Relaxed crystal structures

CsMo(SO4)2 (P-3), relaxed in r2SCAN+U:
{"group": "P-3", "cell": {"a": 4.967, "c": 8.938}, "sites": [["Cs", "1a", 0, 0, 0], ["Mo", "1b", 0, 0, 0.5], ["S", "2d", "1/3", "2/3", 0.3014], ["O", "2d", "1/3", "2/3", 0.139], ["O", "6g", 0.0683, 0.3701, 0.3576]]}

Cs3FeMo2(SO4)6 (P-3), relaxed in r2SCAN+U:
{"group": "P-3", "cell": {"a": 8.57, "c": 8.928}, "sites": [["Cs", "1a", 0, 0, 0], ["Cs", "2d", "1/3", "2/3", -0.0085], ["Fe", "1b", 0, 0, 0.5], ["Mo", "2d", "1/3", "2/3", 0.504], ["S", "6g", 0.3277, 0.3295, 0.3046], ["O", "6g", 0.3189, 0.33, 0.1422], ["O", "6g", 0.1442, 0.2166, 0.3686], ["O", "6g", 0.4831, 0.8904, 0.3621], ["O", "6g", 0.8108, 0.5558, 0.3514]]}

Cs3Mo3(PO4)(SO4)5 (P1), relaxed in r2SCAN+U:
{"group": "P1", "cell": {"a": 8.59, "b": 8.588, "c": 8.997, "alpha": 89.89, "beta": 89.72, "gamma": 120.05}, "sites": [["Cs", "1a", 0, 0, 0], ["Cs", "1a", 0.3285, 0.6508, 0.0046], ["Cs", "1a", 0.6502, 0.3258, 0.0085], ["Mo", "1a", -0.0012, 0.0003, 0.496], ["Mo", "1a", 0.3281, 0.6587, 0.498], ["Mo", "1a", 0.6589, 0.3261, 0.4944], ["P", "1a", 0.3297, 0.3261, 0.2999], ["S", "1a", 0.666, -0.0046, 0.303], ["S", "1a", -0.0041, 0.6644, 0.3017], ["S", "1a", 0.6635, 0.6633, 0.692], ["S", "1a", 0.322, -0.0092, 0.6953], ["S", "1a", -0.0065, 0.3252, 0.6958], ["O", "1a", 0.3113, 0.3169, 0.1344], ["O", "1a", 0.668, -0.0087, 0.1421], ["O", "1a", 0.002, 0.6737, 0.1408], ["O", "1a", 0.6763, 0.6693, 0.8525], ["O", "1a", 0.3213, -0.0079, 0.8563], ["O", "1a", -0.0141, 0.3179, 0.8566], ["O", "1a", 0.1334, 0.2057, 0.3715], ["O", "1a", 0.7766, 0.9171, 0.3617], ["O", "1a", 0.0726, 0.8509, 0.3635], ["O", "1a", 0.8494, 0.7738, 0.626], ["O", "1a", 0.2089, 0.0686, 0.6406], ["O", "1a", 0.9182, 0.1366, 0.6367], ["O", "1a", 0.4799, 0.8874, 0.3605], ["O", "1a", 0.1045, 0.5863, 0.3567], ["O", "1a", 0.4005, 0.5165, 0.36], ["O", "1a", 0.1824, 0.4353, 0.6437], ["O", "1a", 0.5509, 0.7395, 0.6422], ["O", "1a", 0.244, 0.8049, 0.6394], ["O", "1a", 0.8073, 0.5532, 0.3537], ["O", "1a", 0.446, 0.2484, 0.3545], ["O", "1a", 0.7461, 0.1831, 0.3564], ["O", "1a", 0.508, 0.1029, 0.638], ["O", "1a", 0.8851, 0.4013, 0.6374], ["O", "1a", 0.5861, 0.4764, 0.6383]]}

Cs4Mo4(NSO3)(SO4)7 (P1), relaxed in r2SCAN+U:
{"group": "P1", "cell": {"a": 9.935, "b": 9.926, "c": 8.916, "alpha": 89.91, "beta": 90.02, "gamma": 119.8}, "sites": [["Cs", "1a", 0, 0, 0], ["Cs", "1a", 0.4998, -0.0009, 0.0018], ["Cs", "1a", 0.0012, 0.4979, 0.0027], ["Cs", "1a", 0.5023, 0.4993, -0.0008], ["Mo", "1a", 0.0021, 0.0101, 0.4912], ["Mo", "1a", 0.5001, -0.0017, 0.5001], ["Mo", "1a", 0.0011, 0.4983, 0.5006], ["Mo", "1a", 0.5016, 0.4994, 0.501], ["S", "1a", 0.1677, 0.3275, 0.3057], ["S", "1a", 0.668, 0.3325, 0.3021], ["S", "1a", 0.167, 0.8314, 0.3023], ["S", "1a", 0.6671, 0.8317, 0.3024], ["S", "1a", 0.3321, 0.1647, 0.6976], ["S", "1a", 0.8343, 0.1657, 0.7001], ["S", "1a", 0.3339, 0.6656, 0.6997], ["S", "1a", 0.8361, 0.6696, 0.6965], ["O", "1a", 0.1668, 0.3272, 0.1423], ["O", "1a", 0.6685, 0.3326, 0.1392], ["O", "1a", 0.1678, 0.8373, 0.1397], ["O", "1a", 0.6705, 0.8325, 0.1397], ["O", "1a", 0.3292, 0.1642, 0.8603], ["O", "1a", 0.8305, 0.1609, 0.8626], ["O", "1a", 0.3333, 0.6663, 0.8625], ["O", "1a", 0.8425, 0.6731, 0.8593], ["N", "1a", 0.0271, 0.1734, 0.3648], ["O", "1a", 0.5354, 0.1844, 0.358], ["O", "1a", 0.0356, 0.6808, 0.3538], ["O", "1a", 0.5344, 0.6836, 0.3572], ["O", "1a", 0.8137, 0.8459, 0.363], ["O", "1a", 0.3154, 0.8472, 0.3576], ["O", "1a", 0.8157, 0.3476, 0.3589], ["O", "1a", 0.321, 0.3494, 0.3574], ["O", "1a", 0.1503, 0.9613, 0.365], ["O", "1a", 0.6499, 0.9638, 0.357], ["O", "1a", 0.1526, 0.4609, 0.3628], ["O", "1a", 0.6522, 0.4651, 0.358], ["O", "1a", 0.9638, 0.8168, 0.6338], ["O", "1a", 0.4663, 0.8135, 0.6431], ["O", "1a", 0.9659, 0.316, 0.6484], ["O", "1a", 0.4652, 0.3125, 0.6426], ["O", "1a", 0.1845, 0.1496, 0.6391], ["O", "1a", 0.6868, 0.1486, 0.641], ["O", "1a", 0.1861, 0.65, 0.6423], ["O", "1a", 0.6838, 0.6492, 0.6469], ["O", "1a", 0.8549, 0.0356, 0.6423], ["O", "1a", 0.3491, 0.0323, 0.643], ["O", "1a", 0.8511, 0.5365, 0.64], ["O", "1a", 0.3505, 0.5331, 0.6448]]}

Cs3VMo2(SO4)6 (P-3), relaxed in r2SCAN+U:
{"group": "P-3", "cell": {"a": 8.558, "c": 8.937}, "sites": [["Cs", "1a", 0, 0, 0], ["Cs", "2d", "1/3", "2/3", -0.0085], ["V", "1b", 0, 0, 0.5], ["Mo", "2d", "1/3", "2/3", 0.5041], ["S", "6g", 0.3273, 0.3292, 0.3048], ["O", "6g", 0.3184, 0.3296, 0.1426], ["O", "6g", 0.1431, 0.2174, 0.3685], ["O", "6g", 0.4831, 0.8908, 0.3621], ["O", "6g", 0.8106, 0.5568, 0.3518]]}

Cs3VMo2(SO4)6 (P-3), relaxed in PBE0:
{"group": "P-3", "cell": {"a": 8.613, "c": 9.039}, "sites": [["Cs", "1a", 0, 0, 0], ["Cs", "2d", "1/3", "2/3", -0.0071], ["V", "1b", 0, 0, 0.5], ["Mo", "2d", "1/3", "2/3", 0.5037], ["S", "6g", 0.3275, 0.3294, 0.3085], ["O", "6g", 0.3194, 0.3292, 0.1486], ["O", "6g", 0.1461, 0.2134, 0.3704], ["O", "6g", 0.4858, 0.8858, 0.3648], ["O", "6g", 0.8141, 0.5526, 0.3558]]}

Cs4Mo4(TeO4)(SO4)7 (P3), relaxed in r2SCAN+U:
{"group": "P3", "cell": {"a": 10.03, "c": 9.013}, "sites": [["Cs", "1a", 0, 0, 0], ["Cs", "3d", 0.4918, -0.0045, -0.0205], ["Mo", "1a", 0, 0, 0.4877], ["Mo", "3d", 0.493, -0.0079, 0.4964], ["Te", "1c", "2/3", "1/3", 0.2821], ["S", "3d", 0.1749, 0.3384, 0.2978], ["S", "1b", "1/3", "2/3", 0.7001], ["S", "3d", 0.3332, 0.1685, 0.6857], ["O", "1c", "2/3", "1/3", 0.0831], ["O", "3d", 0.1738, 0.3443, 0.1369], ["O", "1b", "1/3", "2/3", 0.8612], ["O", "3d", 0.3313, 0.1763, 0.8466], ["O", "3d", 0.5019, 0.1538, 0.346], ["O", "3d", 0.0442, 0.1887, 0.3488], ["O", "3d", 0.0305, 0.6771, 0.3502], ["O", "3d", 0.5322, 0.6945, 0.363], ["O", "3d", 0.9624, 0.8135, 0.6254], ["O", "3d", 0.4642, 0.8142, 0.6452], ["O", "3d", 0.965, 0.3157, 0.6409], ["O", "3d", 0.4645, 0.3126, 0.6243]]}

Cs3TlMo2(SO4)6 (P-3), relaxed in r2SCAN+U:
{"group": "P-3", "cell": {"a": 8.604, "c": 9.045}, "sites": [["Cs", "1a", 0, 0, 0], ["Cs", "2d", "1/3", "2/3", 0.0199], ["Tl", "1b", 0, 0, 0.5], ["Mo", "2d", "1/3", "2/3", 0.4947], ["S", "6g", 0.3392, 0.3353, 0.3001], ["O", "6g", 0.3534, 0.3349, 0.1401], ["O", "6g", 0.1463, 0.2294, 0.3433], ["O", "6g", 0.4767, 0.8918, 0.3539], ["O", "6g", 0.8151, 0.5618, 0.3692]]}

CsTl(SO4)2 (P-3), no spin, relaxed in r2SCAN+U:
{"group": "P-3", "cell": {"a": 5.011, "c": 9.061}, "sites": [["Cs", "1a", 0, 0, 0], ["Tl", "1b", 0, 0, 0.5], ["S", "2d", "1/3", "2/3", 0.2944], ["O", "2d", "1/3", "2/3", 0.134], ["O", "6g", 0.0584, 0.3807, 0.3497]]}

Cs3TiMo2(SO4)6 (P-1), relaxed in r2SCAN+U:
{"group": "P-1", "cell": {"a": 8.581, "b": 8.596, "c": 8.926, "alpha": 89.85, "beta": 89.96, "gamma": 60.22}, "sites": [["Cs", "1a", 0, 0, 0], ["Cs", "2i", 0.3344, 0.3331, 0.0075], ["Ti", "1b", 0, 0, 0.5], ["Mo", "2i", 0.3342, 0.3328, 0.4966], ["S", "2i", 0.0005, 0.6694, 0.3019], ["S", "2i", 0.3291, 0.6672, 0.6963], ["S", "2i", 0.3322, 0.9987, 0.303], ["O", "2i", 0.0072, 0.3258, 0.8605], ["O", "2i", 0.0672, 0.146, 0.6391], ["O", "2i", 0.11, 0.4054, 0.6379], ["O", "2i", 0.1463, 0.7762, 0.6321], ["O", "2i", 0.19, 0.5539, 0.351], ["O", "2i", 0.2189, 0.9287, 0.3671], ["O", "2i", 0.258, 0.1884, 0.3505], ["O", "2i", 0.3212, 0.6683, 0.8589], ["O", "2i", 0.3322, 0.9901, 0.1406], ["O", "2i", 0.4093, 0.4798, 0.6406], ["O", "2i", 0.444, 0.7428, 0.6472], ["O", "2i", 0.4815, 0.1091, 0.6391]]}

Cs4VMo3(SO4)8 (P-3), relaxed in r2SCAN+U:
{"group": "P-3", "cell": {"a": 9.898, "c": 8.932}, "sites": [["Cs", "1a", 0, 0, 0], ["Cs", "3e", 0.5, 0, 0], ["V", "1b", 0, 0, 0.5], ["Mo", "3f", 0.5, 0, 0.5], ["S", "6g", 0.1654, 0.3285, 0.3049], ["S", "2d", "2/3", "1/3", 0.3011], ["O", "6g", 0.1576, 0.3237, 0.1426], ["O", "2d", "2/3", "1/3", 0.1385], ["O", "6g", 0.037, 0.1808, 0.3685], ["O", "6g", 0.5328, 0.1851, 0.3572], ["O", "6g", 0.0309, 0.6813, 0.3534], ["O", "6g", 0.5378, 0.6887, 0.3609]]}

Cs3VMo2(SO4)6 (P-1), relaxed in r2SCAN+U:
{"group": "P-1", "cell": {"a": 8.543, "b": 8.544, "c": 9.312, "alpha": 98.79, "beta": 98.82, "gamma": 119.99}, "sites": [["Cs", "1e", 0.5, 0.5, 0], ["Cs", "2i", 0.8263, 0.168, 0.0004], ["V", "1b", 0, 0, 0.5], ["Mo", "2i", 0.3338, 0.6666, 0.5012], ["S", "2i", 0.2617, 0.2614, 0.3042], ["S", "2i", 0.6078, 0.9353, 0.3053], ["S", "2i", 0.9348, 0.6078, 0.3049], ["O", "2i", 0.1981, 0.2032, 0.1407], ["O", "2i", 0.5563, 0.8755, 0.1416], ["O", "2i", 0.8859, 0.5623, 0.1412], ["O", "2i", 0.098, 0.1754, 0.3687], ["O", "2i", 0.7365, 0.8785, 0.3689], ["O", "2i", 0.0341, 0.8144, 0.3691], ["O", "2i", 0.4361, 0.847, 0.3596], ["O", "2i", 0.0592, 0.5422, 0.3593], ["O", "2i", 0.3632, 0.4695, 0.3588], ["O", "2i", 0.7609, 0.5118, 0.3552], ["O", "2i", 0.3919, 0.201, 0.3552], ["O", "2i", 0.7025, 0.1427, 0.3558]]}

Cs3VMo2(SO4)6 (C2/m), relaxed in r2SCAN+U:
{"group": "C2/m", "cell": {"a": 8.353, "b": 15.894, "c": 8.702, "beta": 96.17}, "sites": [["Cs", "2c", 0, 0, 0.5], ["Cs", "4h", 0, 0.3334, 0.5], ["V", "2a", 0, 0, 0], ["Mo", "4g", 0, 0.3327, 0], ["S", "4i", 0.3725, 0, 0.1869], ["S", "8j", 0.3793, 0.3365, 0.1828], ["O", "4i", 0.243, 0, 0.058], ["O", "8j", 0.2515, 0.3333, 0.052], ["O", "4i", 0.3166, 0, 0.3389], ["O", "8j", 0.3206, 0.3394, 0.3333], ["O", "8j", 0.4768, 0.0757, 0.1727], ["O", "8j", 0.4841, 0.2608, 0.1733], ["O", "8j", 0.4816, 0.4123, 0.1627]]}
